Relaxed structures from a DFT study of a free-standing (101) film of 8 cation layers cut from polar orthorhombic (Pca21) HfO2; polar axis c, with 1 × (O added as a peroxide) on each face per 36 Å² cell

They can include metastable forms, forms that only their symmetry keeps from distorting, and reference structures, such as a clean host or a free molecule. Many lattices were held, and may come from another functional. Learned potentials proposed many of the starting structures, and made any amorphous part.

A film (16 Hf and 34 O atoms), relaxed in r2SCAN+rVV10:
50
Lattice="5.0147 0 0 0 7.2581 0 0 0 29.4" pbc="T T F"
O 0.26 3.192 7.005
O 2.703 1.779 8.244
O 0.21 2.288 8.185
O 2.367 5.806 8.258
Hf 1.02 4.289 8.508
Hf 1.386 0.368 8.583
O 4.942 5.983 8.667
Hf 3.664 2.126 9.922
O 2.412 3.878 9.979
Hf 3.567 5.614 10.125
O 2.607 0.185 10.247
O 0.311 1.005 10.16
O 4.913 3.895 10.335
O 4.733 6.259 11.699
O 2.71 2.13 11.793
Hf 1.231 0.309 11.981
Hf 1.369 3.705 11.997
O 2.342 5.543 11.957
O 0.269 2.047 12.534
O 2.497 0.261 13.586
O 0.303 4.464 13.585
Hf 3.724 5.696 13.582
O 2.686 3.695 13.776
Hf 3.732 1.885 13.864
O 4.975 0.047 14.111
O 4.84 2.523 15.442
O 2.735 5.717 15.386
Hf 1.366 3.838 15.454
O 2.44 1.78 15.616
Hf 1.37 7.257 15.651
O 0.308 5.462 16.135
O 2.568 3.802 17.054
O 0.233 0.6 17.218
Hf 3.73 1.991 17.345
Hf 3.755 5.391 17.474
O 2.691 7.224 17.485
O 4.875 3.601 17.921
O 2.492 2.065 19.048
Hf 1.324 0.066 19.08
O 2.269 5.274 19.164
O 4.758 5.956 19.261
Hf 1.113 3.567 19.557
O 0.042 1.576 19.655
O 2.48 0.099 20.713
O 4.743 3.788 20.946
Hf 3.504 5.447 20.891
Hf 3.564 1.933 20.975
O 2.349 3.625 21.243
O 4.445 6.614 22.199
O 4.348 0.771 22.395

A film (16 Hf and 34 O atoms), relaxed in r2SCAN+rVV10:
50
Lattice="5.0147 0 0 0 7.2581 0 0 0 29.4" pbc="T T F"
O 1.867 6.024 7.02
O 4.439 1.63 7.262
O 4.471 3.101 7.284
Hf 1.044 0.346 7.942
O 1.875 2.285 7.946
Hf 1.121 4.36 7.907
O 4.785 5.921 8.183
Hf 3.54 2.424 9.139
O 2.616 4.42 9.195
O 2.33 0.073 9.556
O 4.86 0.798 9.721
O 0.014 3.902 9.871
Hf 3.833 5.933 9.907
O 2.379 2.397 10.854
Hf 1.306 0.615 11.327
O 0.16 6.089 11.48
Hf 1.197 3.939 11.607
O 2.673 5.381 11.61
O 0.19 2.096 12.106
O 2.747 0.473 12.771
Hf 3.749 5.838 13.272
O 2.497 3.49 13.431
O 0.074 4.295 13.386
Hf 3.87 1.991 13.621
O 4.961 0.091 13.971
O 2.434 5.789 14.791
Hf 1.361 3.886 15.109
O 2.562 1.573 15.34
O 4.992 2.383 15.32
Hf 1.224 0.032 15.533
O 0.198 5.401 15.955
O 2.655 3.794 16.666
Hf 3.695 1.918 17.081
O 0.18 0.51 17.212
O 2.649 7.022 17.272
Hf 3.829 5.275 17.439
O 4.849 3.448 17.874
O 2.585 1.938 18.847
Hf 1.387 7.174 18.953
O 2.329 5.082 19.051
O 4.827 5.815 19.2
Hf 1.14 3.38 19.481
O 0.233 1.42 19.738
O 2.588 7.207 20.54
Hf 3.543 5.277 20.812
Hf 3.632 1.763 20.883
O 4.797 3.659 20.886
O 2.402 3.439 21.137
O 4.398 6.456 22.167
O 4.265 0.609 22.38
